Relaxed structures: Ia-3 Pr2O3(110) on F-43m GaAs(110)

1 cell of Pr2O3(110) on 4 of GaAs(110), with [1-11] along [1-1-1]; the film is strained by +0.7% and +0.7% in the plane and −0.6% along its normal. The learned potential PET-MAD placed the film on the substrate, for up to three pairs of terminations. DFT then relaxed up to 6 Å on each side of the interface, with the rest of the substrate held and the rest of the film rigid, and the same atoms of each slab alone.

The interface (48 As, 48 Ga, 60 O and 40 Pr atoms), relaxed in r2SCAN+rVV10:
196
Lattice="7.9899 5.6497 0 -7.9899 5.6497 0 0 0 56" pbc="T T F"
As -0.008 1.229 6.912
As -4.003 6.878 6.912
As -0.008 6.878 6.912
As 3.987 6.878 6.912
Ga -2.005 2.421 7.582
Ga 1.99 2.421 7.582
Ga -2.005 8.071 7.582
Ga 1.99 8.071 7.582
Ga -0.001 0.015 9.066
Ga -3.996 5.665 9.066
Ga -0.001 5.665 9.066
Ga 3.994 5.665 9.066
As -5.995 4.246 9.166
As -2 4.246 9.166
As 1.995 4.246 9.166
As 5.99 4.246 9.166
As -0.001 1.387 11.132
As -3.996 7.037 11.132
As -0.001 7.037 11.132
As 3.994 7.037 11.132
Ga -1.998 2.811 11.163
Ga 1.997 2.811 11.163
Ga -1.998 8.46 11.163
Ga 1.997 8.46 11.163
Ga 0 0 13.145
As -5.992 4.237 13.145
As -1.998 4.237 13.145
As 1.998 4.237 13.145
As 5.992 4.237 13.145
Ga -3.995 5.65 13.145
Ga 0 5.65 13.145
Ga 3.995 5.65 13.145
As 0 1.412 15.143
Ga -1.998 2.825 15.143
Ga 1.998 2.825 15.143
As -3.995 7.062 15.143
As 0 7.062 15.143
As 3.995 7.062 15.143
Ga -1.998 8.475 15.143
Ga 1.997 8.475 15.143
Ga 0 0 17.14
As -5.992 4.237 17.14
As -1.998 4.237 17.14
As 1.998 4.237 17.14
As 5.992 4.237 17.14
Ga -3.995 5.65 17.14
Ga 0 5.65 17.14
Ga 3.995 5.65 17.14
As 0 1.412 19.137
Ga -1.998 2.825 19.137
Ga 1.998 2.825 19.137
As -3.995 7.062 19.137
As 0 7.062 19.137
As 3.995 7.062 19.137
Ga -1.998 8.475 19.137
Ga 1.997 8.475 19.137
Ga 0 0 21.135
As -5.992 4.237 21.135
As -1.998 4.237 21.135
As 1.998 4.237 21.135
As 5.992 4.237 21.135
Ga -3.995 5.65 21.135
Ga 0 5.65 21.135
Ga 3.995 5.65 21.135
As 0 1.412 23.132
Ga -1.998 2.825 23.132
Ga 1.998 2.825 23.132
As -3.995 7.062 23.132
As 0 7.062 23.132
As 3.995 7.062 23.132
Ga -1.998 8.475 23.132
Ga 1.997 8.475 23.132
As -1.999 4.227 25.119
As 1.998 4.255 25.093
Ga -3.993 5.638 25.123
Ga -0.004 5.647 25.143
Ga 7.979 5.655 25.149
As -1.994 9.885 25.103
As 1.998 9.884 25.107
Ga 4.011 5.661 25.172
Ga 1.965 2.807 27.032
Ga 2.037 8.418 27.048
As -4.011 7.079 27.093
Ga -1.98 8.447 27.056
As -0.036 1.404 27.176
Ga -2.015 2.891 27.157
As 0.023 7.035 27.169
As 4.033 7.009 27.26
Ga -4.052 5.6 29.035
As 2.042 9.777 29.039
Ga 0.033 11.056 29.032
As 1.969 4.044 29.085
Ga 3.991 5.285 29.138
Ga 0.046 5.486 29.12
As -1.949 9.687 29.122
As -2.033 4.248 29.19
O -4.168 6.5 30.743
O 0.066 0.411 30.803
O 3.933 5.929 30.939
O 0.127 6.372 30.877
Pr -2.008 1.737 31.021
Pr 2.264 7.602 30.996
Pr -2.018 7.351 31.082
Pr 1.694 2.058 31.346
O -3.79 2.924 31.782
O -0.345 3.022 31.784
O -1.974 9.001 32.67
Pr -4.239 4.853 32.777
O 1.611 8.825 32.793
O 2.151 3.779 32.939
Pr -0.007 4.85 32.986
Pr -0.058 10.509 32.963
O -2.166 6.045 33.054
Pr 4.222 4.858 33.206
O 6.11 6.357 33.23
O -6.114 6.309 33.294
O -3.99 3.782 34.846
Pr -1.793 7.712 34.765
O -0.257 3.322 34.852
O 0.263 6.355 34.937
Pr 1.94 2.411 34.986
O 3.617 6.345 35.001
Pr 1.933 8.048 35.012
Pr -2.302 2.084 35.149
O 4.176 3.315 35.126
O -0.175 9.413 35.118
O -6 6.352 36.638
Pr -0.279 4.904 36.716
O -2.231 6.477 36.727
O 6.056 6.049 36.86
O 1.785 3.77 37.045
Pr -4.067 4.908 36.95
Pr 3.924 4.906 36.952
O 2.087 8.991 37.172
Pr 0.137 10.566 37.19
O -2.14 3.467 37.263
Pr 2.122 2.093 38.685
O 0.013 6.068 38.77
O 3.71 6.492 38.757
Pr -2.098 1.761 38.927
O 4.222 3.451 38.853
Pr -2.084 7.399 38.914
O -0.383 9.101 38.989
O 0.13 0.861 39.085
O -4.164 6.071 39.069
Pr 1.711 7.719 39.154
O -2.007 3.471 40.582
O 1.762 3.334 40.677
Pr 3.723 4.882 40.663
O 2.069 9.424 40.789
Pr -0.071 4.909 40.891
Pr -0.07 10.567 40.893
O 5.774 6.047 40.996
Pr -3.863 4.933 41.121
O -1.901 6.481 41.105
O 1.863 6.347 41.198
Pr -1.854 2.103 42.63
O 4.021 3.74 42.716
O -0.276 8.964 42.695
O 0.236 0.72 42.798
Pr 1.938 2.417 42.87
O -4.366 6.361 42.933
Pr 1.948 8.059 42.853
O -3.855 3.323 43.023
O -0.159 3.755 43.015
Pr -2.265 7.723 43.096
O 1.98 6.353 44.562
O 5.772 6.493 44.646
Pr -0.289 10.577 44.645
O -1.919 6.056 44.808
Pr -4.071 4.931 44.863
Pr 3.945 4.91 44.854
O 1.787 9.432 44.929
O 2.095 3.341 45.1
Pr 0.166 4.915 45.066
O -2.124 9.097 45.157
Pr 2.143 7.783 46.637
O 0.035 0.465 46.722
O -3.792 3.477 46.76
O -4.279 6.466 46.76
Pr -2.053 1.834 46.857
O -0.327 3.534 47.044
O 3.884 6.075 46.992
Pr -2.086 7.432 46.951
O 0.146 6.46 47.072
Pr 1.78 2.179 47.247
O -2.124 9.25 48.419
O 1.697 9.073 48.49
Pr -4.361 4.935 48.582
O 2.099 4.059 48.751
Pr -0.063 4.984 48.767
O -2.166 5.748 48.829
Pr -0.04 10.646 48.756
Pr 4.243 5.02 48.977
O -6.145 6.308 49.028
O 6.032 6.496 48.964

The strained slab of Ia-3 Pr2O3(110) alone (60 O and 40 Pr atoms), relaxed in r2SCAN+rVV10:
100
Lattice="7.9899 5.6497 0 -7.9899 5.6497 0 0 0 32" pbc="T T F"
O -0.072 0.287 6.989
Pr 2.257 7.603 7.01
O -3.798 3.262 7.129
O -4.246 6.656 7.062
Pr -2.054 1.618 7.235
O 0.149 6.576 7.286
Pr -2.065 7.291 7.256
Pr 1.594 1.89 7.416
O 3.749 6.034 7.375
O -0.432 3.18 7.463
Pr -4.277 4.838 8.72
O -2.016 9.002 8.708
O 1.784 8.877 8.838
O 2.096 3.65 8.987
Pr 0.011 4.832 8.969
Pr -0.081 10.443 9.031
O -2.177 5.992 9.117
Pr 4.138 4.793 9.328
O 6.085 6.359 9.342
O -6.202 6.269 9.35
Pr -1.798 7.634 10.85
O -0.276 3.249 10.89
O -3.96 3.722 10.861
O 0.265 6.295 11.002
Pr 1.916 2.342 11.053
O 3.595 6.285 11.115
Pr 1.942 8.003 11.061
O 4.159 3.212 11.231
O -0.182 9.314 11.202
Pr -2.304 2.04 11.28
O -5.995 6.277 12.706
Pr -0.274 4.829 12.784
O -2.226 6.402 12.795
O 6.061 5.974 12.928
Pr -4.061 4.833 13.018
Pr 3.929 4.831 13.02
O 1.79 3.695 13.114
O 2.093 8.916 13.24
O -2.135 3.392 13.331
Pr 0.142 10.491 13.258
Pr 2.127 2.018 14.753
O 0.018 5.993 14.839
O 3.715 6.417 14.825
O 4.227 3.376 14.921
Pr -2.093 1.687 14.995
Pr -2.079 7.324 14.982
O -4.159 5.996 15.137
O -0.378 9.026 15.057
O 0.135 0.786 15.153
Pr 1.716 7.644 15.222
O 1.767 3.259 16.745
O -2.002 3.396 16.65
Pr 3.728 4.807 16.732
O 2.075 9.349 16.858
Pr -0.066 4.834 16.959
Pr -0.065 10.492 16.961
O 5.779 5.972 17.065
Pr -3.858 4.858 17.19
O -1.896 6.406 17.173
O 1.868 6.272 17.266
Pr -1.849 2.029 18.698
O 4.026 3.666 18.784
O -0.271 8.889 18.763
O 0.242 0.645 18.866
Pr 1.943 2.342 18.938
Pr 1.953 7.984 18.922
O -4.361 6.286 19.001
O -3.85 3.249 19.091
O -0.154 3.68 19.083
Pr -2.26 7.649 19.165
O 1.986 6.278 20.631
O 5.778 6.418 20.714
Pr -0.284 10.502 20.714
Pr 3.95 4.835 20.922
Pr -4.066 4.856 20.931
O -1.914 5.981 20.876
O 1.793 9.357 20.998
Pr 0.171 4.84 21.134
O 2.101 3.266 21.168
O -2.119 9.022 21.225
Pr 2.148 7.708 22.705
O 0.04 0.39 22.79
O -3.787 3.402 22.828
O -4.274 6.391 22.828
Pr -2.047 1.759 22.925
Pr -2.081 7.357 23.019
O -0.322 3.459 23.112
O 3.889 6.001 23.061
O 0.151 6.385 23.14
Pr 1.785 2.104 23.315
O -2.119 9.175 24.487
Pr -4.356 4.86 24.65
O 1.702 8.998 24.558
O 2.104 3.985 24.82
Pr -0.058 4.909 24.835
Pr -0.035 10.572 24.825
O -2.161 5.674 24.897
Pr 4.248 4.945 25.045
O 6.037 6.422 25.032
O -6.14 6.233 25.096

The interface (48 As, 48 Ga, 60 O and 40 Pr atoms), relaxed in r2SCAN+rVV10:
196
Lattice="7.9899 5.6497 0 -7.9899 5.6497 0 0 0 56" pbc="T T F"
As -0.008 1.229 6.859
As -4.003 6.878 6.859
As -0.008 6.878 6.859
As 3.987 6.878 6.859
Ga -2.005 2.421 7.528
Ga 1.99 2.421 7.528
Ga -2.005 8.071 7.528
Ga 1.99 8.071 7.528
Ga -0.001 0.015 9.012
Ga -3.996 5.665 9.012
Ga -0.001 5.665 9.012
Ga 3.994 5.665 9.012
As -5.995 4.246 9.112
As -2 4.246 9.112
As 1.995 4.246 9.112
As 5.99 4.246 9.112
As -0.001 1.387 11.078
Ga -1.998 2.811 11.11
Ga 1.997 2.811 11.11
As -3.996 7.037 11.078
As -0.001 7.037 11.078
As 3.994 7.037 11.078
Ga -1.998 8.46 11.11
Ga 1.997 8.46 11.11
Ga 0 0 13.091
As -5.992 4.237 13.091
As -1.998 4.237 13.091
As 1.998 4.237 13.091
As 5.992 4.237 13.091
Ga -3.995 5.65 13.091
Ga 0 5.65 13.091
Ga 3.995 5.65 13.091
As 0 1.412 15.089
Ga -1.998 2.825 15.089
Ga 1.998 2.825 15.089
As -3.995 7.062 15.089
As 0 7.062 15.089
As 3.995 7.062 15.089
Ga -1.998 8.475 15.089
Ga 1.997 8.475 15.089
Ga 0 0 17.086
As -5.992 4.237 17.086
As -1.998 4.237 17.086
As 1.998 4.237 17.086
As 5.992 4.237 17.086
Ga -3.995 5.65 17.086
Ga 0 5.65 17.086
Ga 3.995 5.65 17.086
As 0 1.412 19.084
Ga -1.998 2.825 19.084
Ga 1.998 2.825 19.084
As -3.995 7.062 19.084
As 0 7.062 19.084
As 3.995 7.062 19.084
Ga -1.998 8.475 19.084
Ga 1.997 8.475 19.084
Ga 0 0 21.081
As -5.992 4.237 21.081
As -1.998 4.237 21.081
As 1.998 4.237 21.081
As 5.992 4.237 21.081
Ga -3.995 5.65 21.081
Ga 0 5.65 21.081
Ga 3.995 5.65 21.081
As 0 1.412 23.079
Ga -1.998 2.825 23.079
Ga 1.998 2.825 23.079
As -3.995 7.062 23.079
As 0 7.062 23.079
As 3.995 7.062 23.079
Ga -1.998 8.475 23.079
Ga 1.997 8.475 23.079
As 2.004 4.239 25.05
As 5.989 4.246 25.044
Ga -4.004 5.61 25.032
Ga -0.01 0.016 25.111
As -1.981 4.231 25.078
Ga 0.02 5.652 25.084
Ga 4.002 5.671 25.108
As 1.985 9.875 25.079
As -4.038 7.108 26.985
Ga -1.968 8.435 26.978
Ga -1.986 2.852 27.102
Ga 1.917 2.865 27.054
As 0.027 7.053 27.089
Ga 2.03 8.451 27.068
As -0.024 1.368 27.185
As 4.031 7.038 27.156
Ga -3.998 5.293 28.533
Ga 4.031 5.375 29.023
Ga -0.084 10.95 29.035
As 1.966 4.16 29.071
Ga 0.063 5.626 29.099
As -2.027 9.584 29.057
As -1.969 4.251 29.169
As 2.03 9.758 29.182
O -0.158 0.289 30.808
O 4.107 6.093 30.754
O 0.111 6.475 30.799
Pr 1.73 1.792 30.982
Pr -1.989 1.896 31.248
Pr -2.099 7.377 31.248
Pr 2.281 7.493 31.411
O -4.192 8.236 31.609
O -3.802 3.089 31.809
O 0.048 2.967 31.868
Pr 4.202 4.562 32.776
O -2.201 5.81 32.957
O -5.982 6.233 32.962
O -1.672 8.825 32.966
Pr 0.007 4.93 33.072
Pr -0.015 10.596 33.069
O 2.206 5.87 33.174
O 5.893 6.229 33.231
O 1.61 8.874 33.222
Pr -4.28 4.611 33.392
O 0.039 3.278 34.801
O 3.829 3.42 34.838
Pr -2.25 7.446 34.865
Pr 1.972 1.837 35.038
O -3.868 2.918 35.034
Pr 1.99 7.422 35.095
O -0.164 6.292 35.164
O 0.157 0.219 35.272
Pr -1.776 1.784 35.301
O -4.075 6.045 35.42
Pr 0.198 4.597 36.823
O -1.917 8.61 36.909
O 1.776 9.036 36.888
Pr -3.99 4.292 37.047
O 2.289 5.981 36.991
Pr 3.99 4.284 37.063
O 5.676 5.989 37.126
O 1.893 2.946 37.208
O -1.803 3.377 37.216
Pr -0.213 10.277 37.29
O -3.948 5.999 38.712
O -0.179 5.874 38.801
Pr 1.773 7.447 38.79
O 0.118 0.652 38.935
Pr -2.014 1.795 39.026
Pr -2.015 7.442 39.024
O 3.837 8.581 39.12
O 4.139 3.36 39.246
Pr 2.189 1.785 39.264
O -0.088 8.884 39.337
Pr -3.816 4.608 40.76
O 5.762 5.859 40.832
O 2.065 6.282 40.845
O -1.716 3.25 40.927
Pr -0.032 4.951 40.989
Pr -0.046 10.589 41.001
O 1.669 3.249 41.064
O -2.112 6.28 41.144
Pr 3.763 4.632 41.228
O -5.808 5.84 41.159
Pr -2.215 1.819 42.738
O 0.045 8.879 42.657
O -4.176 3.367 42.752
O 4.121 2.926 42.864
Pr 1.982 1.784 42.967
Pr 1.981 7.441 42.965
O -0.164 0.654 43.071
O 0.151 5.87 43.179
Pr -1.811 7.417 43.196
O 3.915 6.004 43.272
O -1.903 2.973 44.826
O 1.778 3.39 44.805
Pr 0.199 10.234 44.752
O -5.7 5.979 44.888
Pr -4.022 4.294 44.964
Pr 4.001 4.311 44.962
O -2.31 5.969 45.025
O 1.88 8.551 45.143
O -1.811 8.998 45.125
Pr -0.239 4.633 45.161
O -0.144 0.237 46.725
Pr 1.805 1.808 46.735
O 4.102 5.985 46.709
Pr -1.999 1.815 46.997
O 3.833 3 47.046
O 0.085 6.238 46.959
Pr -2.077 7.43 47.051
O -3.875 3.39 47.195
O -0.051 3.27 47.347
Pr 2.174 7.429 47.285
O -1.652 9.065 48.593
Pr 4.297 4.703 48.677
O -5.792 6.215 48.679
O -2.212 5.649 48.79
Pr -0.017 10.607 48.847
Pr -0.011 4.934 48.875
O 1.743 8.987 48.909
O 2.13 5.576 48.993
O 5.965 6.313 49.027
Pr -4.301 4.631 49.088

The strained slab of Ia-3 Pr2O3(110) alone (60 O and 40 Pr atoms), relaxed in r2SCAN+rVV10:
100
Lattice="7.9899 5.6497 0 -7.9899 5.6497 0 0 0 32" pbc="T T F"
O 4.102 6.006 6.92
O -0.115 0.187 6.984
Pr 1.641 1.712 7.065
O 0.132 6.599 7.174
Pr -2.031 1.675 7.276
Pr -2.011 7.363 7.298
O -4.188 8.302 7.281
Pr 2.322 7.362 7.448
O -3.768 3.248 7.505
O 0.011 3.099 7.611
Pr 4.18 4.509 8.723
O -2.234 5.846 8.928
Pr 0.009 4.96 9.024
O -5.943 6.255 8.982
O -1.718 8.819 8.99
Pr 0.001 10.528 9.102
O 2.235 5.837 9.237
O 1.699 8.86 9.228
Pr -4.25 4.542 9.344
O 5.892 6.206 9.273
O 0.061 3.231 10.779
O 3.821 3.35 10.861
Pr -2.264 7.418 10.893
O -3.841 2.887 11.005
Pr 1.984 1.792 11.098
Pr 1.996 7.394 11.108
O -0.165 6.273 11.172
O 0.171 0.192 11.307
Pr -1.752 1.756 11.319
O -4.057 5.982 11.411
Pr 0.203 4.571 12.832
O -1.912 8.583 12.918
O 1.781 9.009 12.898
O 2.294 5.955 13.001
Pr -3.984 4.265 13.056
Pr 3.996 4.257 13.072
O 5.681 5.963 13.135
O 1.898 2.919 13.218
O -1.798 3.351 13.225
Pr -0.207 10.25 13.299
O -3.943 5.972 14.721
O -0.173 5.847 14.81
Pr 1.778 7.42 14.799
O 0.123 0.625 14.944
Pr -2.009 1.768 15.035
Pr -2.009 7.416 15.034
O 3.842 8.554 15.129
Pr 2.195 1.758 15.273
O 4.145 3.333 15.256
O -0.083 8.857 15.347
Pr -3.811 4.581 16.769
O 5.768 5.832 16.841
O -1.711 3.223 16.936
O 2.07 6.256 16.854
Pr -0.027 4.925 16.998
Pr -0.041 10.562 17.011
O 1.674 3.223 17.073
Pr 3.768 4.605 17.237
O -5.803 5.813 17.168
O -2.107 6.253 17.153
Pr -2.21 1.792 18.747
O 0.05 8.853 18.666
O -4.171 3.34 18.761
O -3.863 8.549 18.873
Pr 1.987 1.757 18.976
Pr 1.986 7.415 18.974
O -0.159 0.627 19.08
O 0.156 5.843 19.189
Pr -1.806 7.391 19.205
O 3.921 5.977 19.282
O -1.898 2.946 20.835
O 1.783 3.363 20.814
Pr 0.205 10.207 20.762
O -5.695 5.952 20.897
Pr -4.017 4.267 20.973
Pr 4.006 4.284 20.971
O -2.305 5.943 21.034
O -1.805 8.972 21.134
Pr -0.234 4.606 21.17
O 1.885 8.525 21.153
O -0.139 0.21 22.734
Pr 1.81 1.781 22.745
O 4.108 5.958 22.718
Pr -1.994 1.788 23.006
O 0.09 6.212 22.969
O 3.839 2.974 23.055
Pr -2.071 7.404 23.061
O -3.869 3.363 23.204
Pr 2.18 7.402 23.294
O -0.046 3.244 23.356
O -1.647 9.039 24.602
Pr 4.302 4.677 24.687
O -5.786 6.189 24.689
O -2.206 5.622 24.8
Pr -0.006 4.908 24.884
O 1.748 8.961 24.918
Pr -0.012 10.581 24.856
O 2.135 5.55 25.003
O 5.97 6.286 25.036
Pr -4.295 4.604 25.097
